Relaxed point defects in LaAsO4 (I41/a)

Each is one defect in a periodic cell, named by the atoms that it adds and removes. Nearby atoms may have rearranged, and its site needn't be the most stable one. Unless it was free, the lattice is the bulk crystal's, which may come from another functional.

O in place of one La atom (As10La9O41, charge +1, atomic moments summing to 1.7 μB), loosely relaxed in r2SCAN:
60
Lattice="7.7845 2.5948 -5.9405 -2.5948 7.7845 -5.9405 7.7845 2.5948 5.9405" pbc="T T T"
O 7.264 10.382 -9.527
O 5.913 7.715 -8.281
La 7.854 6.443 -7.375
As 5.199 8.964 -7.379
O -0.971 8.285 -6.7
O 3.938 8.27 -6.469
O 9.23 8.373 -6.546
O 6.484 9.559 -6.414
O 6.844 3.922 -6.232
O 9.307 5.784 -5.477
O 3.972 5.726 -5.367
O 1.35 7.094 -5.413
O 6.521 6.964 -5.347
O 9.033 10.95 -5.31
O 11.414 12.364 -5.337
O 6.345 3.433 -5.156
As 10.393 6.667 -4.608
La 2.548 3.9 -4.514
As 0.037 6.497 -4.482
As 5.134 6.563 -4.468
La 2.553 9.002 -4.51
La 7.715 9.05 -4.455
As 10.084 11.576 -4.157
O 4.548 7.942 -3.678
O 0.688 5.189 -3.575
O 9.723 7.863 -3.613
O 4.5 2.702 -3.502
O 5.945 10.476 -3.479
O 11.19 10.488 -3.488
O 11.165 5.502 -3.431
O 5.665 5.505 -3.224
O 8.767 10.715 -2.674
O 1.976 2.677 -2.42
O 3.404 5.357 -2.424
O 8.328 5.362 -2.448
O 1.924 7.835 -2.383
O 12.321 7.804 -2.334
O 7.135 7.957 -2.315
O 7.265 2.562 -2.225
As 12.274 6.144 -2.13
As 2.742 1.414 -1.573
La 9.914 3.756 -1.63
La 5.414 3.908 -1.464
As 2.656 6.617 -1.47
As 7.749 6.6 -1.47
La 10.368 9.074 -1.487
La 5.222 9.269 -1.434
O 11.458 5.628 -0.766
O 4.002 2.043 -0.621
O 9.068 7.211 -0.579
O 6.539 5.901 -0.495
O 3.901 7.315 -0.546
O 6.532 3.171 0.64
O 8.983 4.571 0.555
O 3.994 4.666 0.573
O 6.523 8.453 0.563
As 7.773 3.901 1.544
La 5.273 6.585 1.48
O 7.11 5.149 2.487
O 5.841 2.644 3.42

O in place of one La atom (As10La9O41, charge +3, atomic moments summing to 1.7 μB), loosely relaxed in r2SCAN:
60
Lattice="7.7845 2.5948 -5.9405 -2.5948 7.7845 -5.9405 7.7845 2.5948 5.9405" pbc="T T T"
O 7.52 10.236 -9.384
O 5.873 7.717 -8.332
La 7.81 6.491 -7.434
As 5.193 8.967 -7.41
O -0.967 8.262 -6.57
O 9.18 8.367 -6.557
O 7.232 4.046 -6.521
O 3.887 8.305 -6.546
O 6.476 9.49 -6.406
O 9.313 5.752 -5.529
O 1.346 7.119 -5.478
O 3.925 5.718 -5.4
O 6.492 6.876 -5.368
O 6.931 3.745 -5.301
O 8.903 10.932 -5.225
O 6.837 2.485 -5.104
As 0.129 6.384 -4.555
As 10.376 6.655 -4.646
La 2.571 9.027 -4.565
La 2.61 3.831 -4.537
As 5.09 6.537 -4.495
La 7.623 8.925 -4.462
As 9.772 11.405 -3.878
O 4.544 7.94 -3.716
O 4.578 2.67 -3.553
O 0.755 5.109 -3.63
O 9.695 7.829 -3.631
O 11.148 5.474 -3.473
O 11.134 10.506 -3.505
O 5.933 10.483 -3.447
O 5.579 5.47 -3.246
O 8.701 10.706 -2.564
O 1.944 2.64 -2.428
O 3.382 5.347 -2.439
O 8.245 5.34 -2.407
O 1.792 7.8 -2.439
O 12.323 7.758 -2.355
O 7.121 7.958 -2.295
O 7.398 2.631 -2.232
As 12.239 6.099 -2.16
La 9.805 3.789 -1.516
La 5.47 3.904 -1.47
As 2.597 6.573 -1.492
La 10.402 8.988 -1.479
La 5.212 9.219 -1.479
As 2.669 1.483 -1.441
As 7.713 6.603 -1.438
O 11.42 5.61 -0.785
O 3.996 2.095 -0.61
O 3.761 7.42 -0.606
O 6.446 5.968 -0.495
O 9.014 7.215 -0.526
O 3.962 4.69 0.532
O 8.935 4.588 0.58
O 6.481 8.516 0.63
O 6.522 3.172 0.652
La 5.21 6.57 1.479
As 7.744 3.904 1.581
O 7.055 5.149 2.498
O 5.805 2.566 3.466

O in place of one La atom (As10La9O41, charge -1), loosely relaxed in r2SCAN:
60
Lattice="7.7845 2.5948 -5.9405 -2.5948 7.7845 -5.9405 7.7845 2.5948 5.9405" pbc="T T T"
O 7.126 10.036 -9.21
O 4.818 10.027 -8.598
O 6.012 7.591 -8.245
La 7.879 6.204 -7.309
As 5.405 8.83 -7.302
O 3.898 8.49 -6.658
O 6.331 4.612 -6.565
O 9.058 8.427 -6.54
O 6.479 9.826 -6.483
O 11.51 12.313 -5.562
O 6.292 7.331 -5.479
O 3.837 5.917 -5.366
O 9.138 5.872 -5.417
O 1.147 7.31 -5.348
O 9 11.072 -5.313
As 0.034 6.306 -4.587
As 10.366 6.474 -4.469
As 5.135 6.576 -4.45
La 7.818 9.074 -4.453
La 2.567 9.17 -4.49
As 10.386 11.68 -4.51
La 2.676 3.879 -4.449
O 0.725 5.141 -3.603
O 11.013 5.173 -3.568
O 4.442 7.881 -3.586
O 5.882 10.439 -3.608
O 11.076 10.394 -3.614
O 4.625 2.576 -3.526
O 8.467 2.892 -3.47
O 5.81 5.391 -3.487
O 9.702 7.754 -3.541
O 2.013 2.545 -2.512
O 12.184 7.762 -2.482
O 8.567 10.41 -2.458
O 3.237 5.198 -2.391
O 1.865 7.76 -2.44
O 7.06 7.873 -2.35
O 8.517 5.38 -2.23
La 5.283 3.978 -1.62
As 2.674 1.296 -1.55
La 10.315 3.995 -1.506
As 2.544 6.495 -1.517
As 12.897 6.532 -1.539
La 10.367 9.092 -1.523
As 7.734 6.615 -1.422
La 5.115 9.259 -1.439
O 1.365 0.666 -0.712
O 3.947 2.005 -0.664
O 11.578 5.901 -0.65
O 3.829 7.139 -0.612
O 6.461 5.883 -0.548
O 8.88 7.408 -0.407
O 6.566 3.243 0.455
O 9.032 4.67 0.539
O 3.908 4.517 0.594
O 6.405 8.426 0.604
As 7.793 3.922 1.431
La 5.126 6.44 1.458
O 7.068 5.126 2.383
O 5.771 2.67 3.469

O in place of one La atom (As10La9O41, charge -3), loosely relaxed in r2SCAN:
60
Lattice="7.7845 2.5948 -5.9405 -2.5948 7.7845 -5.9405 7.7845 2.5948 5.9405" pbc="T T T"
O 7.188 10.246 -9.343
O 5.85 7.716 -8.245
As 5.174 9 -7.359
La 7.822 6.344 -7.29
O 7.464 4.039 -6.701
O 6.105 4.608 -6.507
O -0.861 8.205 -6.508
O 9.096 8.45 -6.489
O 3.929 8.283 -6.432
O 6.424 9.686 -6.414
O 9.295 5.845 -5.505
O 11.436 12.315 -5.518
O 3.952 5.765 -5.335
O 1.35 7.11 -5.257
O 6.475 7.131 -5.318
O 8.988 10.996 -5.329
As 10.423 6.508 -4.485
La 2.582 9.062 -4.45
As 10.308 11.677 -4.476
La 2.583 3.909 -4.422
As 0.016 6.459 -4.392
As 5.182 6.511 -4.391
La 7.759 9.063 -4.426
O 4.482 2.588 -3.556
O 9.686 7.76 -3.57
O 4.502 7.851 -3.581
O 11.08 10.441 -3.569
O 0.657 5.124 -3.53
O 11.104 5.279 -3.503
O 5.886 10.453 -3.486
O 5.801 5.365 -3.35
O 12.145 7.766 -2.466
O 8.644 10.478 -2.545
O 1.962 2.528 -2.413
O 3.217 5.213 -2.369
O 7.105 2.494 -2.266
O 8.473 5.328 -2.287
O 1.944 7.803 -2.35
O 7.114 7.883 -2.291
La 10.145 3.833 -1.572
La 5.354 3.943 -1.568
As 12.719 6.415 -1.629
As 2.755 1.299 -1.539
As 2.595 6.511 -1.454
La 10.341 9.103 -1.473
As 7.773 6.576 -1.421
La 5.186 9.37 -1.285
O 4.047 1.987 -0.665
O 11.484 5.778 -0.683
O 3.898 7.144 -0.567
O 6.535 5.867 -0.483
O 9.02 7.281 -0.477
O 6.541 3.186 0.599
O 3.968 4.595 0.619
O 9.008 4.604 0.602
O 6.515 8.409 0.636
As 7.769 3.904 1.53
La 5.189 6.545 1.49
O 7.049 5.148 2.438
O 5.806 2.65 3.48

O in place of one La atom (As10La9O41, charge -5), loosely relaxed in r2SCAN:
60
Lattice="7.7845 2.5948 -5.9405 -2.5948 7.7845 -5.9405 7.7845 2.5948 5.9405" pbc="T T T"
O 6.904 9.395 -8.482
O 5.481 7.404 -8.048
La 7.767 6.344 -7.352
As 5.256 9.032 -7.443
O 6.35 4.557 -6.731
O 3.849 8.464 -6.471
O 9.087 8.455 -6.477
O 6.23 9.785 -6.219
O 11.448 12.368 -5.597
O 9.247 5.905 -5.547
O 4.075 5.784 -5.441
O 8.973 11.035 -5.401
O 6.532 7.161 -5.298
O 1.541 6.698 -5.12
La 2.475 4.095 -4.56
As 10.286 11.748 -4.572
As 10.387 6.59 -4.532
La 2.389 8.994 -4.494
La 7.752 9.141 -4.46
As 5.208 6.546 -4.42
As -0.037 6.573 -4.189
O 0.026 8.319 -4.144
O 11.039 10.494 -3.676
O 4.448 2.634 -3.635
O 0.494 4.981 -3.566
O 4.463 7.85 -3.612
O 9.648 7.843 -3.623
O 11.086 5.426 -3.529
O 5.855 10.495 -3.54
O 5.77 5.386 -3.359
O 12.157 7.686 -2.564
O 1.947 2.627 -2.541
O 8.554 10.458 -2.473
O 3.186 5.239 -2.408
O 8.365 5.286 -2.428
O 7.025 7.879 -2.377
O 7.055 2.502 -2.33
O 1.913 7.777 -2.329
La 10.102 3.804 -1.764
As 2.611 1.359 -1.619
La 5.326 3.901 -1.612
As 12.853 6.443 -1.616
As 7.756 6.575 -1.552
La 10.551 9.194 -1.518
As 2.585 6.503 -1.444
La 5.135 9.286 -1.396
O 1.332 0.682 -0.791
O 3.885 2.003 -0.69
O 11.571 5.801 -0.7
O 9.063 7.258 -0.717
O 3.902 7.171 -0.597
O 6.53 5.937 -0.542
O 8.96 4.648 0.505
O 3.892 4.695 0.517
O 6.418 3.28 0.56
O 6.459 8.6 0.725
As 7.732 3.909 1.426
La 5.253 6.562 1.482
O 7.041 5.127 2.393
O 5.779 2.572 3.435

O in place of one La atom (As10La9O41, charge +2, atomic moments summing to 0.9 μB), loosely relaxed in r2SCAN:
60
Lattice="7.7845 2.5948 -5.9405 -2.5948 7.7845 -5.9405 7.7845 2.5948 5.9405" pbc="T T T"
O 7.243 10.38 -9.541
O 5.848 7.712 -8.325
La 7.822 6.541 -7.441
As 5.158 8.953 -7.396
O -0.991 8.27 -6.6
O 7.259 4.048 -6.461
O 3.895 8.263 -6.489
O 9.222 8.388 -6.548
O 6.479 9.477 -6.436
O 9.322 5.781 -5.519
O 1.303 7.124 -5.466
O 3.917 5.712 -5.376
O 6.494 6.868 -5.379
O 6.875 3.664 -5.298
O 6.707 2.391 -5.217
O 8.956 10.899 -5.233
As 10.394 6.662 -4.625
La 2.529 3.868 -4.533
As 0.013 6.506 -4.515
As 5.104 6.522 -4.486
La 7.637 8.929 -4.471
La 2.547 8.995 -4.512
As 9.783 11.417 -3.877
O 4.574 7.937 -3.717
O 4.523 2.682 -3.557
O 0.685 5.209 -3.607
O 9.711 7.85 -3.627
O 11.164 5.486 -3.451
O 5.956 10.477 -3.465
O 11.136 10.522 -3.463
O 5.586 5.462 -3.235
O 8.683 10.715 -2.576
O 1.941 2.666 -2.407
O 8.312 5.334 -2.441
O 3.391 5.353 -2.412
O 1.913 7.831 -2.4
O 12.321 7.776 -2.323
O 7.143 7.924 -2.317
O 7.29 2.596 -2.196
As 12.253 6.114 -2.133
La 9.883 3.731 -1.627
La 5.432 3.906 -1.454
As 2.645 6.63 -1.467
As 7.748 6.57 -1.459
La 10.378 9.005 -1.462
La 5.223 9.19 -1.501
As 2.667 1.487 -1.446
O 11.45 5.596 -0.76
O 3.994 2.073 -0.598
O 9.05 7.194 -0.556
O 6.508 5.906 -0.5
O 3.868 7.361 -0.541
O 6.489 8.454 0.546
O 8.964 4.554 0.551
O 3.989 4.677 0.559
O 6.523 3.151 0.664
La 5.234 6.582 1.473
As 7.762 3.896 1.558
O 7.102 5.164 2.475
O 5.842 2.625 3.47

O in place of one La atom (As10La9O41, charge -2, atomic moments summing to 0.9 μB), loosely relaxed in r2SCAN:
60
Lattice="7.7845 2.5948 -5.9405 -2.5948 7.7845 -5.9405 7.7845 2.5948 5.9405" pbc="T T T"
O 7.21 10.306 -9.392
O 5.891 7.736 -8.255
As 5.188 8.996 -7.356
La 7.888 6.492 -7.303
O 7.253 4.089 -6.86
O 6.011 4.581 -6.709
O -0.986 8.244 -6.463
O 9.133 8.44 -6.459
O 3.941 8.28 -6.442
O 6.441 9.639 -6.387
O 11.487 12.333 -5.513
O 9.324 5.769 -5.414
O 3.959 5.758 -5.314
O 1.334 7.126 -5.302
O 6.511 7.083 -5.329
O 9.015 10.99 -5.307
As 10.422 6.576 -4.47
La 2.629 9.001 -4.461
As 10.338 11.698 -4.481
La 2.598 3.889 -4.427
As 0.019 6.484 -4.411
As 5.219 6.473 -4.393
La 7.739 9.096 -4.382
O 4.494 2.594 -3.555
O 4.561 7.833 -3.589
O 9.67 7.806 -3.563
O 0.676 5.172 -3.523
O 11.089 10.471 -3.546
O 5.837 5.323 -3.356
O 5.874 10.469 -3.444
O 11.236 5.473 -3.346
O 12.147 7.811 -2.481
O 8.592 10.479 -2.47
O 1.935 2.545 -2.353
O 3.226 5.202 -2.357
O 8.522 5.332 -2.3
O 1.946 7.783 -2.35
O 7.124 7.858 -2.282
O 7.168 2.526 -2.248
As 12.459 6.254 -1.928
La 5.351 3.926 -1.558
As 2.697 1.3 -1.466
La 10.096 3.769 -1.53
As 2.617 6.508 -1.451
La 10.339 9.12 -1.47
As 7.801 6.557 -1.412
La 5.177 9.266 -1.329
O 11.449 5.714 -0.708
O 4.01 1.979 -0.607
O 3.918 7.149 -0.573
O 6.559 5.844 -0.485
O 9.036 7.273 -0.467
O 6.533 3.184 0.624
O 3.957 4.627 0.618
O 9.004 4.578 0.622
O 6.534 8.401 0.627
La 5.206 6.565 1.492
As 7.753 3.91 1.559
O 7.059 5.172 2.461
O 5.824 2.582 3.429

O in place of one La atom (As10La9O41, charge -4, atomic moments summing to 0.9 μB), loosely relaxed in r2SCAN:
60
Lattice="7.7845 2.5948 -5.9405 -2.5948 7.7845 -5.9405 7.7845 2.5948 5.9405" pbc="T T T"
O 6.977 9.51 -8.648
O 5.665 7.537 -8.103
As 5.158 9.02 -7.38
La 7.787 6.339 -7.339
O 6.35 4.584 -6.69
O 9.051 8.469 -6.523
O 3.844 8.376 -6.442
O 6.278 9.749 -6.303
O 11.474 12.342 -5.569
O 9.248 5.907 -5.54
O 3.996 5.781 -5.383
O 1.393 6.958 -5.353
O 8.989 11.026 -5.381
O 6.495 7.156 -5.31
La 2.544 3.959 -4.534
As 10.391 6.578 -4.523
La 2.433 9.046 -4.479
La 7.739 9.116 -4.46
As 10.311 11.722 -4.547
As 5.185 6.536 -4.414
As -0.018 6.566 -4.33
O -0.183 8.328 -4.093
O 4.47 2.612 -3.613
O 0.644 5.094 -3.639
O 9.646 7.828 -3.617
O 4.466 7.86 -3.606
O 11.046 10.47 -3.632
O 11.102 5.413 -3.526
O 5.851 10.477 -3.542
O 5.772 5.388 -3.353
O 1.945 2.598 -2.525
O 12.167 7.736 -2.523
O 8.546 10.459 -2.492
O 3.191 5.213 -2.4
O 8.397 5.282 -2.389
O 1.91 7.773 -2.398
O 7.027 2.482 -2.305
O 7.062 7.872 -2.345
La 10.153 3.856 -1.681
As 2.62 1.337 -1.596
La 5.297 3.932 -1.603
As 12.869 6.477 -1.598
As 2.565 6.5 -1.485
As 7.755 6.554 -1.511
La 10.411 9.123 -1.501
La 5.13 9.265 -1.402
O 1.346 0.656 -0.765
O 3.89 2.003 -0.674
O 11.59 5.803 -0.694
O 3.862 7.167 -0.609
O 9.052 7.22 -0.633
O 6.514 5.905 -0.528
O 8.972 4.602 0.512
O 3.899 4.68 0.532
O 6.439 3.242 0.568
O 6.461 8.542 0.67
As 7.731 3.906 1.446
La 5.204 6.557 1.478
O 7.06 5.161 2.379
O 5.798 2.617 3.441

O in place of one As atom (As9La10O41, charge +1), loosely relaxed in r2SCAN:
60
Lattice="7.7845 2.5948 -5.9405 -2.5948 7.7845 -5.9405 7.7845 2.5948 5.9405" pbc="T T T"
O 7.098 10.322 -9.481
O 5.724 7.803 -8.346
La 7.693 6.547 -7.386
As 5.169 9.109 -7.414
O 6.554 9.665 -6.596
O 9.168 8.427 -6.534
O 3.868 8.476 -6.504
O 6.492 4.554 -6.376
O 3.922 5.803 -5.389
O 6.433 7.175 -5.366
O 9.041 11.091 -5.395
O 11.578 12.414 -5.41
O 9.114 5.91 -5.297
O 1.291 7.147 -5.345
As -0.002 6.48 -4.463
As 5.179 6.472 -4.452
La 7.886 9.051 -4.51
As 10.322 11.74 -4.475
La 2.528 3.864 -4.428
La 7.836 3.908 -4.425
As 10.47 6.484 -4.448
La 2.65 9.113 -4.44
O 5.976 10.355 -3.767
O 0.571 5.136 -3.574
O 11.112 5.185 -3.551
O 10.96 10.456 -3.568
O 4.458 2.613 -3.54
O 5.885 5.226 -3.532
O 4.511 7.733 -3.522
O 9.944 7.79 -3.482
O 3.275 5.218 -2.453
O 12.7 7.629 -2.467
O 1.868 7.727 -2.489
O 1.811 2.592 -2.406
O 7.109 2.607 -2.383
O 8.487 5.202 -2.377
O 7.231 7.757 -2.442
O 8.406 10.414 -2.366
As 2.606 6.506 -1.561
La 5.33 9.073 -1.554
As 2.552 1.349 -1.496
La 10.345 3.841 -1.509
La 5.214 3.928 -1.496
As 7.804 6.472 -1.48
La 10.34 9.14 -1.448
As 13.129 6.303 -1.328
O 3.852 7.229 -0.662
O 1.301 0.666 -0.565
O 3.832 2.018 -0.595
O 6.475 5.874 -0.606
O 11.66 5.876 -0.643
O 9.07 7.109 -0.534
O 6.516 8.457 0.521
O 6.893 3.128 0.575
O 8.847 4.424 0.615
O 3.977 4.534 0.574
O 7.879 3.713 1.402
La 5.09 6.652 1.388
O 6.28 5.242 2.877
O 5.964 2.485 3.639

O in place of one As atom (As9La10O41, charge +3, atomic moments summing to 1.7 μB), loosely relaxed in r2SCAN:
60
Lattice="7.7845 2.5948 -5.9405 -2.5948 7.7845 -5.9405 7.7845 2.5948 5.9405" pbc="T T T"
O 7.179 10.362 -9.592
O 5.861 7.842 -8.283
As 5.219 9.12 -7.372
La 7.761 6.474 -7.29
O 6.487 4.513 -6.492
O 3.905 8.477 -6.47
O 6.472 9.859 -6.472
O 9.128 8.361 -6.431
O 1.341 6.864 -5.429
O 11.594 12.332 -5.394
O 4.028 5.753 -5.264
O 9.111 5.759 -5.328
O 6.459 7.243 -5.317
O 8.977 11.144 -5.323
As -0.073 6.491 -4.596
La 7.771 3.788 -4.491
La 7.847 9.115 -4.457
As 10.353 11.669 -4.456
As 10.373 6.438 -4.413
As 5.212 6.579 -4.396
La 2.529 8.96 -4.371
La 2.689 3.859 -4.311
O 11.006 10.366 -3.582
O 5.746 10.452 -3.644
O 4.576 2.6 -3.523
O 0.581 5.179 -3.517
O 11.074 5.18 -3.504
O 9.741 7.709 -3.467
O 4.468 7.778 -3.47
O 6.035 5.451 -3.334
O 8.456 5.133 -2.576
O 7.123 2.59 -2.355
O 1.862 7.619 -2.393
O 7.092 7.789 -2.399
O 12.511 7.777 -2.446
O 8.467 10.344 -2.386
O 1.92 2.494 -2.328
O 3.285 5.16 -2.332
As 7.283 6.182 -1.97
As 2.574 1.2 -1.45
La 10.404 3.885 -1.541
As 12.973 6.465 -1.457
La 5.092 9.071 -1.471
La 10.522 9.085 -1.536
La 5.095 3.664 -1.389
As 2.603 6.43 -1.42
O 6.296 5.635 -0.717
O 11.583 5.963 -0.618
O 8.736 6.643 -0.573
O 1.342 0.471 -0.534
O 3.826 1.804 -0.462
O 3.813 7.18 -0.505
O 8.946 5.462 -0.008
O 6.474 8.312 0.526
O 3.879 4.484 0.608
O 6.618 3.159 0.924
La 5.203 6.448 1.456
O 7.689 3.617 1.588
O 7.775 6.463 2.12
O 5.795 2.543 3.614

O in place of one As atom (As9La10O41, charge -1, atomic moments summing to 1.7 μB), loosely relaxed in r2SCAN:
60
Lattice="7.7845 2.5948 -5.9405 -2.5948 7.7845 -5.9405 7.7845 2.5948 5.9405" pbc="T T T"
O 7.118 10.406 -9.537
O 5.837 7.887 -8.333
La 7.714 6.458 -7.493
As 5.18 9.151 -7.426
O 9.153 8.386 -6.497
O 3.908 8.461 -6.514
O 6.483 9.801 -6.543
O 6.371 4.576 -6.425
O 1.25 7.175 -5.425
O 6.435 7.204 -5.364
O 9.173 10.949 -5.413
O 11.677 12.327 -5.366
O 9.117 5.785 -5.331
O 3.88 5.874 -5.332
La 7.756 3.914 -4.464
As -0.006 6.515 -4.482
La 7.861 9.032 -4.515
La 2.541 9.089 -4.451
As 10.398 11.655 -4.466
La 2.566 3.924 -4.427
As 5.178 6.529 -4.446
As 10.389 6.469 -4.44
O 6.053 10.561 -3.699
O 4.507 2.556 -3.586
O 11.059 5.222 -3.492
O 0.722 5.316 -3.539
O 5.854 5.259 -3.539
O 9.704 7.747 -3.544
O 4.535 7.824 -3.536
O 11.028 10.404 -3.512
O 1.963 2.607 -2.414
O 7.096 2.597 -2.445
O 8.473 5.196 -2.391
O 3.264 5.259 -2.432
O 7.117 7.736 -2.378
O 1.902 7.769 -2.383
O 8.408 10.38 -2.418
O 12.163 7.714 -2.317
As 2.556 1.294 -1.523
La 5.124 3.866 -1.514
La 10.396 3.885 -1.488
As 7.772 6.448 -1.473
As 2.598 6.502 -1.481
As 12.947 6.481 -1.454
La 5.17 9.058 -1.462
La 10.359 9.105 -1.492
O 1.243 0.643 -0.65
O 3.812 1.929 -0.581
O 6.525 5.731 -0.576
O 9.056 7.091 -0.55
O 3.892 7.162 -0.608
O 11.7 5.762 -0.524
O 6.36 2.839 0.25
O 6.53 8.416 0.542
O 3.893 4.512 0.597
O 9.228 4.414 0.774
O 8.202 3.81 1.473
La 5.297 6.414 1.566
O 6.908 5.498 2.63
O 5.879 2.637 3.571

O in place of one As atom (As9La10O41, charge -3), loosely relaxed in r2SCAN:
60
Lattice="7.7845 2.5948 -5.9405 -2.5948 7.7845 -5.9405 7.7845 2.5948 5.9405" pbc="T T T"
O 7.095 10.44 -9.544
O 5.823 7.896 -8.362
La 7.731 6.56 -7.493
As 5.166 9.122 -7.396
O 6.537 9.688 -6.576
O 3.934 8.337 -6.507
O 9.136 8.432 -6.467
O 6.468 4.602 -6.443
O 3.884 5.747 -5.397
O 9.174 5.789 -5.363
O 1.295 7.287 -5.405
O 6.391 7.159 -5.305
O 9.219 10.925 -5.348
O 11.699 12.337 -5.29
La 7.803 3.928 -4.452
As 0.046 6.585 -4.478
La 7.692 9.168 -4.512
As 5.126 6.403 -4.449
As 10.412 6.505 -4.445
La 2.741 9.172 -4.396
As 10.41 11.656 -4.399
O 5.406 9.941 -3.858
O 5.845 5.139 -3.558
O 9.707 7.793 -3.58
O 4.492 2.526 -3.506
O 11.119 5.267 -3.515
O 0.793 5.44 -3.499
O 4.389 7.541 -3.436
O 11.068 10.416 -3.445
O 8.469 5.303 -2.492
O 7.06 7.775 -2.462
O 7.095 2.603 -2.382
O 1.95 7.782 -2.367
O 8.345 10.388 -2.412
O 1.896 2.546 -2.333
O 3.256 5.166 -2.314
O 12.267 7.723 -2.333
La 5.146 3.9 -1.495
As 2.606 6.493 -1.472
As 7.762 6.516 -1.54
La 5.156 9.02 -1.467
La 10.378 9.095 -1.481
As 2.574 1.292 -1.445
La 10.386 3.961 -1.425
As 12.981 6.502 -1.388
O 6.489 5.825 -0.663
O 1.29 0.597 -0.564
O 3.884 1.946 -0.576
O 3.886 7.168 -0.563
O 8.987 7.268 -0.635
O 11.741 5.821 -0.471
O 6.637 2.951 0.298
O 9.401 4.645 0.339
O 6.596 8.433 0.549
O 3.941 4.536 0.604
La 10.134 6.268 1.451
O 7.245 3.317 1.568
La 5.361 6.443 1.567
O 7.092 5.715 2.523
O 5.861 2.585 3.719

O in place of one As atom (As9La10O41, charge -5), loosely relaxed in r2SCAN:
60
Lattice="7.7845 2.5948 -5.9405 -2.5948 7.7845 -5.9405 7.7845 2.5948 5.9405" pbc="T T T"
O 7.079 10.366 -9.511
O 5.766 7.793 -8.386
As 5.18 9.11 -7.497
La 7.726 6.593 -7.424
O 6.494 9.721 -6.631
O 6.456 4.599 -6.462
O 3.918 8.51 -6.532
O 9.046 8.481 -6.537
O 3.937 5.859 -5.459
O 9.045 5.818 -5.356
O 1.29 7.297 -5.365
O 9.07 11.051 -5.434
O 6.419 7.177 -5.345
O 11.605 12.385 -5.315
La 7.746 3.893 -4.472
As 5.159 6.433 -4.46
As 0.088 6.534 -4.453
As 10.308 6.513 -4.453
As 10.33 11.652 -4.45
La 7.757 9.111 -4.395
La 2.856 9.381 -4.448
O 5.823 5.123 -3.618
O 11.112 5.279 -3.588
O 10.981 10.369 -3.553
O 4.367 2.462 -3.51
O 0.839 5.408 -3.452
O 4.525 7.665 -3.478
O 9.734 7.768 -3.468
O 5.795 10.092 -3.504
O 8.521 5.344 -2.74
O 7.089 2.614 -2.434
O 3.277 5.268 -2.356
O 7.237 7.682 -2.392
O 12.4 7.678 -2.404
O 1.927 7.815 -2.4
O 8.479 10.36 -2.222
O 1.938 2.611 -2.086
La 10.36 3.904 -1.588
La 5.044 3.862 -1.47
As 2.575 6.531 -1.485
As 7.924 6.322 -1.431
As 12.994 6.431 -1.399
La 5.372 8.837 -1.432
La 10.422 9.047 -1.435
As 2.595 1.244 -1.331
O 6.33 5.944 -0.836
O 11.645 5.828 -0.581
O 1.295 0.531 -0.493
O 3.794 7.237 -0.526
O 9.013 7.367 -0.549
O 3.843 1.949 -0.437
O 8.69 4.968 -0.36
O 3.582 4.708 0.448
O 5.895 3.514 0.604
O 6.605 8.339 0.654
La 5.47 6.051 1.422
La 9.646 5.811 1.516
O 9.286 3.327 1.843
O 7.418 5.686 2.393
O 5.938 2.555 3.716

O in place of one As atom (As9La10O41, charge -7), loosely relaxed in r2SCAN:
60
Lattice="7.7845 2.5948 -5.9405 -2.5948 7.7845 -5.9405 7.7845 2.5948 5.9405" pbc="T T T"
O 6.994 10.344 -9.519
O 5.851 7.791 -8.428
As 5.179 9.071 -7.544
La 7.798 6.659 -7.394
O 6.538 9.655 -6.726
O 4.005 8.359 -6.551
O 9.117 8.473 -6.498
O 6.449 4.675 -6.449
O 3.913 5.703 -5.453
O 1.209 7.259 -5.47
O 9.389 10.923 -5.45
O 9.167 5.683 -5.371
O 6.388 7.174 -5.306
O 11.708 12.468 -5.321
La 7.832 3.972 -4.463
As 5.123 6.375 -4.49
As 0.029 6.564 -4.48
La 3.001 9.325 -4.395
La 7.563 9.378 -4.414
As 10.466 11.709 -4.434
As 10.453 6.378 -4.262
O 11.251 4.815 -3.698
O 4.423 2.54 -3.584
O 5.871 5.127 -3.584
O 0.868 5.572 -3.422
O 4.365 7.448 -3.447
O 9.378 8.518 -3.432
O 5.604 9.791 -3.441
O 11.218 10.59 -3.429
O 7.07 2.595 -2.438
O 3.212 5.172 -2.363
O 8.555 5.219 -2.446
O 7.018 7.639 -2.443
O 12.32 7.707 -2.375
O 8.302 10.54 -2.364
O 2.075 7.824 -2.299
O 1.933 2.643 -2.158
La 10.256 9.162 -1.61
La 5.025 3.865 -1.544
La 10.521 3.854 -1.49
As 7.785 6.442 -1.55
La 5.215 8.994 -1.481
As 2.647 6.481 -1.437
As 2.569 1.343 -1.299
As 12.958 6.514 -1.342
O 6.552 5.699 -0.672
O 3.977 1.894 -0.559
O 8.996 7.148 -0.598
O 1.298 0.572 -0.471
O 11.658 5.845 -0.503
O 3.984 7.041 -0.537
O 6.47 3.139 0.13
O 9.555 4.359 0.463
O 3.791 4.467 0.47
O 6.622 8.308 0.582
O 6.194 3.775 1.415
La 5.49 6.156 1.517
La 9.938 6.164 1.51
O 7.478 5.89 2.438
O 5.86 2.596 3.823
